Relaxed structures: Nb2S

A uniaxial stress strained Nb2S along [110]. Positive strain is tensile. The atoms and the rest of the lattice relaxed, so that the only stress is the imposed one.

Nb2S (P4/nmm), relaxed in LDA (VASP):
{"group": "P4/nmm", "origin": 2, "cell": {"a": 3.291, "c": 8.952}, "sites": [["Nb", "2c", 0.25, 0.25, 0.2775], ["Nb", "2c", 0.25, 0.25, 0.9157], ["S", "2c", 0.25, 0.25, 0.6209]]}

Nb2S (P4/nmm), relaxed in r2SCAN+rVV10 (our DFT code):
{"group": "P4/nmm", "origin": 2, "cell": {"a": 3.338, "c": 9.231}, "sites": [["Nb", "2c", 0.25, 0.25, 0.2715], ["Nb", "2c", 0.25, 0.25, 0.9168], ["S", "2c", 0.25, 0.25, 0.6292]]}

Nb2S (P4/nmm), relaxed in SCAN+rVV10 (VASP):
{"group": "P4/nmm", "origin": 2, "cell": {"a": 3.333, "c": 9.217}, "sites": [["Nb", "2c", 0.25, 0.25, 0.2709], ["Nb", "2c", 0.25, 0.25, 0.917], ["S", "2c", 0.25, 0.25, 0.6295]]}

Nb2S (P4/nmm), relaxed in rev-vdW-DF2 (CP2K):
{"group": "P4/nmm", "origin": 2, "cell": {"a": 3.331, "c": 9.212}, "sites": [["Nb", "2c", 0.25, 0.25, 0.2712], ["Nb", "2c", 0.25, 0.25, 0.9171], ["S", "2c", 0.25, 0.25, 0.6258]]}

Nb2S (P4/nmm), +1% uniaxial strain along [110], relaxed in r2SCAN+D3(BJ) (our DFT code):
{"group": "Cmme", "cell": {"a": 4.702, "b": 4.758, "c": 9.108}, "sites": [["Nb", "4g", 0, 0.25, 0.0839], ["Nb", "4g", 0, 0.25, 0.7252], ["S", "4g", 0, 0.25, 0.3733]]}

Nb2S (P4/nmm), +1% uniaxial strain along [110], relaxed in rVV10 (our DFT code):
{"group": "Cmme", "cell": {"a": 4.753, "b": 4.815, "c": 9.451}, "sites": [["Nb", "4g", 0, 0.25, 0.0812], ["Nb", "4g", 0, 0.25, 0.7344], ["S", "4g", 0, 0.25, 0.367]]}

Nb2S (P4/nmm), +1% uniaxial strain along [110], relaxed in LDA (VASP):
{"group": "Cmme", "cell": {"a": 4.645, "b": 4.701, "c": 8.922}, "sites": [["Nb", "4g", 0, 0.25, 0.0843], ["Nb", "4g", 0, 0.25, 0.7219], ["S", "4g", 0, 0.25, 0.3788]]}

Nb2S (P4/nmm), +1% uniaxial strain along [110], relaxed in r2SCAN+rVV10 (our DFT code):
{"group": "Cmme", "cell": {"a": 4.71, "b": 4.768, "c": 9.2}, "sites": [["Nb", "4g", 0, 0.25, 0.0831], ["Nb", "4g", 0, 0.25, 0.7281], ["S", "4g", 0, 0.25, 0.3707]]}

Nb2S (P4/nmm), +1% uniaxial strain along [110], relaxed in SCAN+rVV10 (VASP):
{"group": "Cmme", "cell": {"a": 4.7, "b": 4.76, "c": 9.193}, "sites": [["Nb", "4g", 0, 0.25, 0.0829], ["Nb", "4g", 0, 0.25, 0.7288], ["S", "4g", 0, 0.25, 0.3703]]}

Nb2S (P4/nmm), +1% uniaxial strain along [110], relaxed in HSE06+D3(BJ) (our DFT code):
{"group": "Cmme", "cell": {"a": 4.633, "b": 4.686, "c": 8.788}, "sites": [["Nb", "4g", 0, 0.25, 0.0878], ["Nb", "4g", 0, 0.25, 0.7148], ["S", "4g", 0, 0.25, 0.3844]]}

Nb2S (P4/nmm), +1% uniaxial strain along [110], relaxed in rev-vdW-DF2 (CP2K):
{"group": "Cmme", "cell": {"a": 4.695, "b": 4.758, "c": 9.188}, "sites": [["Nb", "4g", 0, 0.25, 0.0828], ["Nb", "4g", 0, 0.25, 0.7284], ["S", "4g", 0, 0.25, 0.374]]}

Nb2S (P4/nmm), +2% uniaxial strain along [110], relaxed in r2SCAN+D3(BJ) (our DFT code):
{"group": "Cmme", "cell": {"a": 4.692, "b": 4.805, "c": 9.083}, "sites": [["Nb", "4g", 0, 0.25, 0.0837], ["Nb", "4g", 0, 0.25, 0.7249], ["S", "4g", 0, 0.25, 0.373]]}

Nb2S (P4/nmm), +2% uniaxial strain along [110], relaxed in rVV10 (our DFT code):
{"group": "Cmme", "cell": {"a": 4.739, "b": 4.863, "c": 9.428}, "sites": [["Nb", "4g", 0, 0.25, 0.0811], ["Nb", "4g", 0, 0.25, 0.7342], ["S", "4g", 0, 0.25, 0.3668]]}

Nb2S (P4/nmm), +2% uniaxial strain along [110], relaxed in LDA (VASP):
{"group": "Cmme", "cell": {"a": 4.638, "b": 4.748, "c": 8.89}, "sites": [["Nb", "4g", 0, 0.25, 0.0841], ["Nb", "4g", 0, 0.25, 0.7213], ["S", "4g", 0, 0.25, 0.3785]]}

Nb2S (P4/nmm), +2% uniaxial strain along [110], relaxed in r2SCAN+rVV10 (our DFT code):
{"group": "Cmme", "cell": {"a": 4.699, "b": 4.816, "c": 9.173}, "sites": [["Nb", "4g", 0, 0.25, 0.0829], ["Nb", "4g", 0, 0.25, 0.7278], ["S", "4g", 0, 0.25, 0.3705]]}

Nb2S (P4/nmm), +2% uniaxial strain along [110], relaxed in HSE06+D3(BJ) (our DFT code):
{"group": "Cmme", "cell": {"a": 4.628, "b": 4.732, "c": 8.754}, "sites": [["Nb", "4g", 0, 0.25, 0.0878], ["Nb", "4g", 0, 0.25, 0.7142], ["S", "4g", 0, 0.25, 0.3842]]}

Nb2S (P4/nmm), +2% uniaxial strain along [110], relaxed in rev-vdW-DF2 (CP2K):
{"group": "Cmme", "cell": {"a": 4.683, "b": 4.805, "c": 9.166}, "sites": [["Nb", "4g", 0, 0.25, 0.0827], ["Nb", "4g", 0, 0.25, 0.7283], ["S", "4g", 0, 0.25, 0.3737]]}

Nb2S (P4/nmm), +3% uniaxial strain along [110], relaxed in r2SCAN+D3(BJ) (our DFT code):
{"group": "Cmme", "cell": {"a": 4.68, "b": 4.853, "c": 9.056}, "sites": [["Nb", "4g", 0, 0.25, 0.0835], ["Nb", "4g", 0, 0.25, 0.7247], ["S", "4g", 0, 0.25, 0.3729]]}

Nb2S (P4/nmm), +3% uniaxial strain along [110], relaxed in rVV10 (our DFT code):
{"group": "Cmme", "cell": {"a": 4.726, "b": 4.91, "c": 9.407}, "sites": [["Nb", "4g", 0, 0.25, 0.0809], ["Nb", "4g", 0, 0.25, 0.7341], ["S", "4g", 0, 0.25, 0.3666]]}

Nb2S (P4/nmm), +3% uniaxial strain along [110], relaxed in LDA (VASP):
{"group": "Cmme", "cell": {"a": 4.631, "b": 4.795, "c": 8.85}, "sites": [["Nb", "4g", 0, 0.25, 0.084], ["Nb", "4g", 0, 0.25, 0.7204], ["S", "4g", 0, 0.25, 0.3783]]}

Nb2S (P4/nmm), +3% uniaxial strain along [110], relaxed in r2SCAN+rVV10 (our DFT code):
{"group": "Cmme", "cell": {"a": 4.688, "b": 4.863, "c": 9.147}, "sites": [["Nb", "4g", 0, 0.25, 0.0827], ["Nb", "4g", 0, 0.25, 0.7276], ["S", "4g", 0, 0.25, 0.3704]]}

Nb2S (P4/nmm), +3% uniaxial strain along [110], relaxed in HSE06+D3(BJ) (our DFT code):
{"group": "Cmme", "cell": {"a": 4.625, "b": 4.779, "c": 8.723}, "sites": [["Nb", "4g", 0, 0.25, 0.0875], ["Nb", "4g", 0, 0.25, 0.7138], ["S", "4g", 0, 0.25, 0.3839]]}

Nb2S (P4/nmm), +3% uniaxial strain along [110], relaxed in rev-vdW-DF2 (CP2K):
{"group": "Cmme", "cell": {"a": 4.673, "b": 4.852, "c": 9.142}, "sites": [["Nb", "4g", 0, 0.25, 0.0825], ["Nb", "4g", 0, 0.25, 0.728], ["S", "4g", 0, 0.25, 0.3735]]}

Nb2S (P4/nmm), +3% uniaxial strain along [110], other dimensions held, relaxed in r2SCAN+D3(BJ) (our DFT code):
{"group": "Cmme", "cell": {"a": 4.711, "b": 4.853, "c": 9.14}, "sites": [["Nb", "4g", 0, 0.25, 0.0826], ["Nb", "4g", 0, 0.25, 0.7273], ["S", "4g", 0, 0.25, 0.3697]]}

Nb2S (P4/nmm), +3% uniaxial strain along [110], other dimensions held, relaxed in rVV10 (our DFT code):
{"group": "Cmme", "cell": {"a": 4.767, "b": 4.91, "c": 9.478}, "sites": [["Nb", "4g", 0, 0.25, 0.0801], ["Nb", "4g", 0, 0.25, 0.7365], ["S", "4g", 0, 0.25, 0.3633]]}

Nb2S (P4/nmm), +3% uniaxial strain along [110], other dimensions held, relaxed in LDA (VASP):
{"group": "Cmme", "cell": {"a": 4.655, "b": 4.795, "c": 8.953}, "sites": [["Nb", "4g", 0, 0.25, 0.0831], ["Nb", "4g", 0, 0.25, 0.7236], ["S", "4g", 0, 0.25, 0.3748]]}

Nb2S (P4/nmm), +3% uniaxial strain along [110], other dimensions held, relaxed in r2SCAN+rVV10 (our DFT code):
{"group": "Cmme", "cell": {"a": 4.721, "b": 4.863, "c": 9.231}, "sites": [["Nb", "4g", 0, 0.25, 0.0818], ["Nb", "4g", 0, 0.25, 0.7303], ["S", "4g", 0, 0.25, 0.367]]}

Nb2S (P4/nmm), +3% uniaxial strain along [110], other dimensions held, relaxed in SCAN+rVV10 (VASP):
{"group": "Cmme", "cell": {"a": 4.713, "b": 4.854, "c": 9.219}, "sites": [["Nb", "4g", 0, 0.25, 0.0824], ["Nb", "4g", 0, 0.25, 0.73], ["S", "4g", 0, 0.25, 0.3681]]}

Nb2S (P4/nmm), +3% uniaxial strain along [110], other dimensions held, relaxed in HSE06+D3(BJ) (our DFT code):
{"group": "Cmme", "cell": {"a": 4.64, "b": 4.779, "c": 8.813}, "sites": [["Nb", "4g", 0, 0.25, 0.0872], ["Nb", "4g", 0, 0.25, 0.7159], ["S", "4g", 0, 0.25, 0.3819]]}

Nb2S (P4/nmm), +3% uniaxial strain along [110], other dimensions held, relaxed in rev-vdW-DF2 (CP2K):
{"group": "Cmme", "cell": {"a": 4.711, "b": 4.852, "c": 9.212}, "sites": [["Nb", "4g", 0, 0.25, 0.0817], ["Nb", "4g", 0, 0.25, 0.7302], ["S", "4g", 0, 0.25, 0.3705]]}
